Relaxed structures from a DFT study of the reaction BH3(g) → BH2* + H* (dissociative adsorption) at the two atoms of one dimer (bare Ge and bare Ge) on clean Ge(001)-2×1

They can include metastable forms and reference structures, such as a clean host or a free molecule. Learned potentials proposed many of the starting structures, and made any amorphous part.

A slab (BGe112H35), relaxed in r2SCAN+rVV10 with the first 64 atoms held:
148
Lattice="16.001 0 0 0 16.001 0 0 0 25" pbc="T T F"
H 2 0.829 6
H 6 0.829 6
H 10.001 0.829 6
H 14.001 0.829 6
H 2 3.171 6
H 6 3.171 6
H 10.001 3.171 6
H 14.001 3.171 6
H 2 4.829 6
H 6 4.829 6
H 10.001 4.829 6
H 14.001 4.829 6
H 2 7.171 6
H 6 7.171 6
H 10.001 7.171 6
H 14.001 7.171 6
H 2 8.83 6
H 6 8.83 6
H 10.001 8.83 6
H 14.001 8.83 6
H 2 11.172 6
H 6 11.172 6
H 10.001 11.172 6
H 14.001 11.172 6
H 2 12.83 6
H 6 12.83 6
H 10.001 12.83 6
H 14.001 12.83 6
H 2 15.172 6
H 6 15.172 6
H 10.001 15.172 6
H 14.001 15.172 6
Ge 2 2 7
Ge 6 2 7
Ge 10.001 2 7
Ge 14.001 2 7
Ge 2 6 7
Ge 6 6 7
Ge 10.001 6 7
Ge 14.001 6 7
Ge 2 10.001 7
Ge 6 10.001 7
Ge 10.001 10.001 7
Ge 14.001 10.001 7
Ge 2 14.001 7
Ge 6 14.001 7
Ge 10.001 14.001 7
Ge 14.001 14.001 7
Ge 0 2 8.414
Ge 4 2 8.414
Ge 8.001 2 8.414
Ge 12.001 2 8.414
Ge 0 6 8.414
Ge 4 6 8.414
Ge 8.001 6 8.414
Ge 12.001 6 8.414
Ge 0 10.001 8.414
Ge 4 10.001 8.414
Ge 8.001 10.001 8.414
Ge 12.001 10.001 8.414
Ge 0 14.001 8.414
Ge 4 14.001 8.414
Ge 8.001 14.001 8.414
Ge 12.001 14.001 8.414
Ge 4.063 0 9.824
Ge 7.99 0 9.827
Ge 12.061 0 9.826
Ge 15.986 0 9.826
Ge 4.015 4 9.825
Ge 7.936 3.997 9.819
Ge 12.02 3.994 9.814
Ge 15.942 4 9.823
Ge 4.067 8 9.83
Ge 7.989 8.001 9.828
Ge 12.043 8 9.831
Ge 15.987 8.001 9.827
Ge 4.015 12 9.825
Ge 7.936 12.005 9.819
Ge 12.021 12.006 9.813
Ge 15.941 12.001 9.823
Ge 2.032 0.001 11.145
Ge 1.97 4.001 11.147
Ge 9.978 3.986 11.119
Ge 2.032 8.002 11.148
Ge 1.97 12 11.146
Ge 9.978 12.012 11.118
Ge 10.034 -0.001 11.157
Ge 10.019 8 11.174
Ge 6.03 0 11.329
Ge 14.027 0 11.333
Ge 5.973 4.003 11.331
Ge 13.971 3.996 11.324
Ge 6.037 8.001 11.343
Ge 14.019 8.001 11.324
Ge 5.972 11.999 11.331
Ge 13.971 12.006 11.324
Ge 1.998 2.001 12.536
Ge 9.995 2.007 12.534
Ge 1.999 6 12.537
Ge 9.966 5.959 12.511
Ge 2 10.002 12.539
Ge 9.965 10.041 12.512
Ge 2 14.001 12.533
Ge 9.995 13.991 12.531
Ge 5.998 2.001 12.788
Ge 13.999 2.002 12.793
Ge 6.011 5.995 12.807
Ge 14.007 5.998 12.782
Ge 6.011 10.008 12.805
Ge 14.007 10.004 12.781
Ge 5.998 14.001 12.79
Ge 13.999 14 12.794
Ge 3.912 1.873 14.129
Ge 11.908 1.867 14.13
Ge 0.086 2.127 14.131
Ge 8.081 2.133 14.13
Ge 8.115 5.826 14.125
Ge 0.087 5.868 14.134
Ge 11.893 6.029 14.077
Ge 3.915 6.131 14.132
Ge 3.916 9.874 14.133
Ge 11.893 9.977 14.078
Ge 0.085 10.13 14.134
Ge 8.113 10.175 14.126
Ge 0.088 13.869 14.129
Ge 8.085 13.869 14.128
Ge 3.911 14.131 14.129
Ge 11.908 14.138 14.129
Ge 8.989 0.002 14.902
Ge 3.013 4.003 14.918
Ge 0.985 7.999 14.918
Ge 3.012 12.002 14.918
Ge 0.987 15.999 14.916
Ge 10.971 3.955 14.969
Ge 8.848 8.001 15.005
Ge 10.973 12.05 14.971
Ge 11.319 8.003 15.405
Ge 3.376 0.001 15.742
Ge 11.375 0.002 15.739
Ge 0.622 3.996 15.747
Ge 3.374 8.002 15.745
Ge 0.621 12.003 15.746
Ge 8.579 3.983 15.782
Ge 8.578 12.019 15.783
H 8.715 7.998 16.711
B 10.039 8.004 17.082
H 10.1 6.958 17.659
H 10.095 9.055 17.652

A slab (BGe112H35), relaxed in r2SCAN+rVV10 with the first 64 atoms held:
148
Lattice="16.001 0 0 0 16.001 0 0 0 25" pbc="T T F"
H 2 0.829 6
H 6 0.829 6
H 10.001 0.829 6
H 14.001 0.829 6
H 2 3.171 6
H 6 3.171 6
H 10.001 3.171 6
H 14.001 3.171 6
H 2 4.829 6
H 6 4.829 6
H 10.001 4.829 6
H 14.001 4.829 6
H 2 7.171 6
H 6 7.171 6
H 10.001 7.171 6
H 14.001 7.171 6
H 2 8.83 6
H 6 8.83 6
H 10.001 8.83 6
H 14.001 8.83 6
H 2 11.172 6
H 6 11.172 6
H 10.001 11.172 6
H 14.001 11.172 6
H 2 12.83 6
H 6 12.83 6
H 10.001 12.83 6
H 14.001 12.83 6
H 2 15.172 6
H 6 15.172 6
H 10.001 15.172 6
H 14.001 15.172 6
Ge 2 2 7
Ge 6 2 7
Ge 10.001 2 7
Ge 14.001 2 7
Ge 2 6 7
Ge 6 6 7
Ge 10.001 6 7
Ge 14.001 6 7
Ge 2 10.001 7
Ge 6 10.001 7
Ge 10.001 10.001 7
Ge 14.001 10.001 7
Ge 2 14.001 7
Ge 6 14.001 7
Ge 10.001 14.001 7
Ge 14.001 14.001 7
Ge 0 2 8.414
Ge 4 2 8.414
Ge 8.001 2 8.414
Ge 12.001 2 8.414
Ge 0 6 8.414
Ge 4 6 8.414
Ge 8.001 6 8.414
Ge 12.001 6 8.414
Ge 0 10.001 8.414
Ge 4 10.001 8.414
Ge 8.001 10.001 8.414
Ge 12.001 10.001 8.414
Ge 0 14.001 8.414
Ge 4 14.001 8.414
Ge 8.001 14.001 8.414
Ge 12.001 14.001 8.414
Ge 4.062 0 9.822
Ge 7.989 0 9.826
Ge 12.06 0 9.826
Ge 15.986 0 9.828
Ge 4.02 4.001 9.826
Ge 7.939 3.997 9.82
Ge 12.017 3.995 9.815
Ge 15.946 3.999 9.82
Ge 4.068 8 9.828
Ge 7.987 8.001 9.831
Ge 12.036 8 9.829
Ge 15.988 8.001 9.829
Ge 4.02 12 9.826
Ge 7.939 12.005 9.819
Ge 12.018 12.006 9.815
Ge 15.946 12.002 9.821
Ge 2.032 0.001 11.145
Ge 1.973 4.001 11.144
Ge 9.976 3.988 11.127
Ge 2.034 8.002 11.148
Ge 1.973 12.001 11.144
Ge 9.977 12.009 11.125
Ge 10.033 -0.001 11.156
Ge 10.017 8 11.18
Ge 6.028 0 11.327
Ge 14.025 0.001 11.334
Ge 5.976 4.008 11.334
Ge 13.975 3.99 11.317
Ge 6.032 8.001 11.343
Ge 14.012 8.001 11.318
Ge 5.976 11.994 11.334
Ge 13.974 12.013 11.317
Ge 1.999 2.002 12.533
Ge 9.992 2.004 12.536
Ge 2.003 5.999 12.535
Ge 9.954 5.961 12.52
Ge 2.004 10.004 12.536
Ge 9.953 10.038 12.52
Ge 2 14.001 12.533
Ge 9.992 13.992 12.531
Ge 5.995 2.001 12.784
Ge 14 2.003 12.796
Ge 6.025 5.997 12.811
Ge 14.027 5.994 12.768
Ge 6.025 10.006 12.809
Ge 14.026 10.008 12.768
Ge 5.997 14.001 12.785
Ge 14 14 12.797
Ge 3.912 1.875 14.127
Ge 11.907 1.855 14.133
Ge 0.088 2.127 14.13
Ge 8.075 2.133 14.131
Ge 0.094 5.865 14.136
Ge 8.118 5.91 14.145
Ge 11.916 5.943 14.075
Ge 3.922 6.131 14.127
Ge 3.923 9.874 14.125
Ge 0.094 10.131 14.134
Ge 8.117 10.092 14.145
Ge 11.915 10.063 14.076
Ge 0.089 13.868 14.131
Ge 8.079 13.869 14.127
Ge 3.912 14.13 14.127
Ge 11.906 14.151 14.131
Ge 8.982 0.002 14.904
Ge 3.016 4.006 14.918
Ge 0.991 7.998 14.917
Ge 3.016 11.999 14.917
Ge 0.989 15.998 14.915
Ge 10.917 3.916 14.971
Ge 10.983 8.002 15.003
Ge 10.918 12.09 14.973
Ge 8.547 8.001 15.381
Ge 3.378 0.002 15.739
Ge 11.369 0.002 15.746
Ge 0.624 3.993 15.749
Ge 3.381 8.003 15.738
Ge 0.624 12.002 15.749
Ge 8.536 4.007 15.758
Ge 8.535 11.997 15.758
H 11.188 7.999 16.707
B 9.856 8.005 17.065
H 9.818 6.961 17.648
H 9.821 9.056 17.636

A slab (BGe112H35), relaxed in r2SCAN+rVV10 with the first 64 atoms held:
148
Lattice="16.001 0 0 0 16.001 0 0 0 25" pbc="T T F"
H 2 0.829 6
H 6 0.829 6
H 10.001 0.829 6
H 14.001 0.829 6
H 2 3.171 6
H 6 3.171 6
H 10.001 3.171 6
H 14.001 3.171 6
H 2 4.829 6
H 6 4.829 6
H 10.001 4.829 6
H 14.001 4.829 6
H 2 7.171 6
H 6 7.171 6
H 10.001 7.171 6
H 14.001 7.171 6
H 2 8.83 6
H 6 8.83 6
H 10.001 8.83 6
H 14.001 8.83 6
H 2 11.172 6
H 6 11.172 6
H 10.001 11.172 6
H 14.001 11.172 6
H 2 12.83 6
H 6 12.83 6
H 10.001 12.83 6
H 14.001 12.83 6
H 2 15.172 6
H 6 15.172 6
H 10.001 15.172 6
H 14.001 15.172 6
Ge 2 2 7
Ge 6 2 7
Ge 10.001 2 7
Ge 14.001 2 7
Ge 2 6 7
Ge 6 6 7
Ge 10.001 6 7
Ge 14.001 6 7
Ge 2 10.001 7
Ge 6 10.001 7
Ge 10.001 10.001 7
Ge 14.001 10.001 7
Ge 2 14.001 7
Ge 6 14.001 7
Ge 10.001 14.001 7
Ge 14.001 14.001 7
Ge 0 2 8.414
Ge 4 2 8.414
Ge 8.001 2 8.414
Ge 12.001 2 8.414
Ge 0 6 8.414
Ge 4 6 8.414
Ge 8.001 6 8.414
Ge 12.001 6 8.414
Ge 0 10.001 8.414
Ge 4 10.001 8.414
Ge 8.001 10.001 8.414
Ge 12.001 10.001 8.414
Ge 0 14.001 8.414
Ge 4 14.001 8.414
Ge 8.001 14.001 8.414
Ge 12.001 14.001 8.414
Ge 4.065 0 9.823
Ge 7.991 0 9.828
Ge 12.066 0 9.825
Ge 15.99 0 9.825
Ge 4.011 3.999 9.823
Ge 7.936 4.001 9.824
Ge 12.013 4.001 9.827
Ge 15.941 3.999 9.82
Ge 4.061 8 9.823
Ge 7.982 8.001 9.823
Ge 12.064 8 9.822
Ge 15.991 8.001 9.824
Ge 4.011 12.001 9.823
Ge 7.936 12.001 9.824
Ge 12.013 11.999 9.826
Ge 15.941 12.003 9.82
Ge 2.035 0.001 11.145
Ge 1.968 4.001 11.145
Ge 9.965 4.001 11.149
Ge 2.032 8.001 11.147
Ge 10.028 7.999 11.136
Ge 1.968 12 11.145
Ge 9.965 11.996 11.147
Ge 10.038 -0.001 11.151
Ge 6.031 0 11.33
Ge 14.033 0 11.33
Ge 5.967 3.999 11.327
Ge 13.977 3.995 11.322
Ge 6.027 8.001 11.33
Ge 14.033 8.001 11.325
Ge 5.967 12.004 11.327
Ge 13.976 12.007 11.322
Ge 2.001 2.001 12.534
Ge 10.002 2.002 12.544
Ge 1.996 6 12.535
Ge 9.999 6.01 12.533
Ge 1.996 10.002 12.537
Ge 9.999 9.989 12.534
Ge 2.001 14.001 12.533
Ge 10.002 13.994 12.54
Ge 5.999 2 12.79
Ge 14.006 2.001 12.79
Ge 5.991 5.997 12.787
Ge 14.017 5.994 12.776
Ge 5.99 10.005 12.785
Ge 14.016 10.008 12.774
Ge 6 14.002 12.791
Ge 14.005 14.002 12.791
Ge 3.913 1.874 14.129
Ge 11.922 1.87 14.135
Ge 0.089 2.129 14.129
Ge 8.083 2.131 14.133
Ge 0.088 5.869 14.132
Ge 8.075 5.865 14.123
Ge 3.908 6.132 14.128
Ge 11.933 6.088 14.096
Ge 3.91 9.874 14.128
Ge 11.932 9.918 14.096
Ge 0.086 10.131 14.132
Ge 8.073 10.14 14.124
Ge 0.09 13.869 14.13
Ge 8.087 13.874 14.13
Ge 3.914 14.131 14.129
Ge 11.921 14.136 14.133
Ge 0.988 -0.001 14.915
Ge 8.988 0.003 14.914
Ge 3.011 4.002 14.916
Ge 11.015 3.99 14.93
Ge 0.977 8 14.923
Ge 8.911 8.003 14.928
Ge 3.011 12.003 14.917
Ge 11.015 12.016 14.93
Ge 11.355 8.004 15.572
Ge 3.378 0.002 15.743
Ge 11.377 0.002 15.744
Ge 0.62 3.999 15.749
Ge 3.374 8.003 15.745
Ge 0.619 12 15.749
Ge 8.618 4.003 15.751
Ge 8.618 12.002 15.75
H 13.321 8.018 17.222
B 12.141 8.02 17.506
H 11.728 6.998 17.999
H 11.725 9.053 17.971
